Relaxed point defects in Be3B2N4 (P63mc)

Each is one defect in a periodic cell, named by the atoms that it adds and removes. Nearby atoms may have rearranged, and its site needn't be the most stable one. Unless it was free, the lattice is the bulk crystal's, which may come from another functional.

One B vacancy (B47Be72N96, net moment 3 μB), relaxed in r2SCAN:
215
Lattice="-8.0821 -4.6662 0 8.0821 -4.6662 0 0 0 18.1828" pbc="T T T"
Be 0 -9.328 0.809
Be -4.036 -6.998 0.786
Be -1.343 -7.002 0.809
Be 1.343 -7.002 0.809
Be 4.036 -6.998 0.786
Be -5.401 -4.659 0.805
Be -2.693 -4.671 0.786
Be 0 -4.681 0.805
Be 2.693 -4.671 0.786
Be 5.401 -4.659 0.805
Be -1.343 -2.329 0.786
Be 1.343 -2.329 0.786
N -2.689 -4.666 2.446
N 2.689 -4.666 2.446
N -4.044 -2.337 2.446
N -1.349 -2.329 2.446
N 1.349 -2.329 2.446
N 4.044 -2.337 2.446
N 0 -9.318 2.482
N -1.335 -7.006 2.482
N 1.335 -7.006 2.482
N -5.36 -4.682 2.463
N 5.36 -4.682 2.463
N 0 -4.634 2.463
B -2.695 -6.221 2.937
B 2.695 -6.221 2.937
B -4.025 -3.894 2.935
B -1.35 -3.872 2.935
B 1.35 -3.872 2.935
B 4.025 -3.894 2.935
B -2.707 -1.567 2.935
B 0 -1.556 2.937
B 2.707 -1.567 2.935
B -1.332 -8.546 2.957
B 1.332 -8.546 2.957
B 0 -6.239 2.957
N -2.698 -6.22 4.52
N 2.698 -6.22 4.52
N 0 -5.968 4.479
N -6.515 -4.015 4.479
N 6.515 -4.015 4.479
N -4.004 -3.894 4.527
N -1.36 -3.854 4.527
N 1.36 -3.854 4.527
N 4.004 -3.894 4.527
N -2.718 -1.584 4.527
N 0 -1.56 4.52
N 2.718 -1.584 4.527
B -1.381 -5.396 5.044
B 1.381 -5.396 5.044
B -5.33 -3.105 5.044
B 5.33 -3.105 5.044
B -1.371 -0.831 5.044
B 1.371 -0.831 5.044
B -4.026 -5.453 5.053
B 4.026 -5.453 5.053
B -2.694 -3.111 5.055
B 0 -3.094 5.053
B 2.694 -3.111 5.055
Be -1.303 -8.529 6.432
Be 1.303 -8.529 6.432
Be 0 -6.273 6.432
N -6.732 -5.442 6.604
N -4.034 -5.448 6.622
N -1.344 -5.442 6.604
N 1.344 -5.442 6.604
N 4.034 -5.448 6.622
N 6.732 -5.442 6.604
N -5.388 -3.115 6.604
N -2.694 -3.111 6.631
N 0 -3.103 6.622
N 2.694 -3.111 6.631
N 5.388 -3.115 6.604
N 0 -7.777 6.707
Be -5.387 -6.218 6.82
Be -2.684 -6.228 6.841
Be 2.684 -6.228 6.841
Be 5.387 -6.218 6.82
Be -4.044 -3.891 6.82
Be -1.343 -3.889 6.82
Be 1.343 -3.889 6.82
Be 4.044 -3.891 6.82
Be 0 -1.543 6.841
Be -2.63 -7.813 8.335
Be 2.63 -7.813 8.335
Be -1.284 -5.482 8.335
Be 1.284 -5.482 8.335
Be -6.736 -5.371 8.335
Be 6.736 -5.371 8.335
Be 0 -7.777 8.353
Be -4.04 -5.445 8.36
Be 4.04 -5.445 8.36
Be -2.694 -3.111 8.356
Be 0 -3.109 8.36
Be 2.694 -3.111 8.356
N -5.388 -6.217 9.015
N -2.682 -6.229 8.992
N 2.682 -6.229 8.992
N 5.388 -6.217 9.015
N -4.045 -3.891 9.015
N -1.343 -3.891 9.015
N 1.343 -3.891 9.015
N 4.045 -3.891 9.015
N 0 -1.541 8.992
N 0 -6.221 9.118
N -6.735 -3.889 9.118
N 6.735 -3.889 9.118
Be 0 -9.314 9.905
Be -1.331 -7.009 9.905
Be 1.331 -7.009 9.905
Be -5.399 -4.66 9.9
Be -2.675 -4.677 9.865
Be 0 -4.679 9.9
Be 2.675 -4.677 9.865
Be 5.399 -4.66 9.9
Be -4.06 -2.344 9.865
Be -1.347 -2.311 9.865
Be 1.347 -2.311 9.865
Be 4.06 -2.344 9.865
N -2.689 -4.669 11.534
N 2.689 -4.669 11.534
N -4.046 -2.336 11.534
N -1.347 -2.328 11.534
N 1.347 -2.328 11.534
N 4.046 -2.336 11.534
N -1.352 -6.996 11.564
N 1.352 -6.996 11.564
N -5.385 -4.668 11.557
N 0 -4.663 11.557
N 5.385 -4.668 11.557
N 0 -0.006 11.564
B 0 -7.777 12.026
B -4.038 -5.446 12.015
B -1.347 -5.442 12.022
B 1.347 -5.442 12.022
B 4.038 -5.446 12.015
B -5.387 -3.111 12.022
B -2.694 -3.111 12.009
B 0 -3.107 12.015
B 2.694 -3.111 12.009
B 5.387 -3.111 12.022
B -1.348 -0.779 12.022
B 1.348 -0.779 12.022
N 0 -7.777 13.616
N -4.034 -5.448 13.613
N -1.349 -5.44 13.639
N 1.349 -5.44 13.639
N 4.034 -5.448 13.613
N -5.384 -3.111 13.639
N -2.694 -3.111 13.613
N 0 -3.102 13.613
N 2.694 -3.111 13.613
N 5.384 -3.111 13.639
N -1.349 -0.781 13.639
N 1.349 -0.781 13.639
B -1.326 -8.542 14.132
B 1.326 -8.542 14.132
B -5.358 -6.234 14.136
B -2.718 -6.208 14.129
B 0 -6.246 14.132
B 2.718 -6.208 14.129
B 5.358 -6.234 14.136
B -4.016 -3.909 14.136
B -1.342 -3.857 14.136
B 1.342 -3.857 14.136
B 4.016 -3.909 14.136
B 0 -1.583 14.129
N -1.339 -8.55 15.712
N 1.339 -8.55 15.712
N -5.377 -6.224 15.714
N -2.7 -6.218 15.714
N 0 -6.23 15.712
N 2.7 -6.218 15.714
N 5.377 -6.224 15.714
Be -1.347 -5.439 15.671
Be 1.347 -5.439 15.671
N -4.033 -3.897 15.714
N -1.343 -3.877 15.714
N 1.343 -3.877 15.714
N 4.033 -3.897 15.714
Be -5.384 -3.114 15.671
Be 5.384 -3.114 15.671
N 0 -1.562 15.714
Be -1.351 -0.78 15.671
Be 1.351 -0.78 15.671
Be -2.694 -3.111 15.93
Be 2.694 -3.111 15.93
Be 0 -7.777 16.007
Be -4.039 -5.445 15.988
Be 4.039 -5.445 15.988
Be 0 -3.108 15.988
Be -2.648 -6.248 17.435
Be 0 -6.18 17.439
Be 2.648 -6.248 17.435
Be -6.699 -3.909 17.439
Be -4.074 -3.862 17.446
Be -1.354 -3.93 17.446
Be 1.354 -3.93 17.446
Be 4.074 -3.862 17.446
Be 6.699 -3.909 17.439
Be -2.655 -1.54 17.446
Be 0 -1.503 17.435
Be 2.655 -1.54 17.446
N 0 -7.777 18.07
N -4.041 -5.444 18.078
N 4.041 -5.444 18.078
N -2.694 -3.111 18.097
N 0 -3.111 18.078
N 2.694 -3.111 18.097
N -2.688 -7.777 18.174
N 2.688 -7.777 18.174
N -6.738 -5.439 18.174
N -1.344 -5.449 18.174
N 1.344 -5.449 18.174
N 6.738 -5.439 18.174
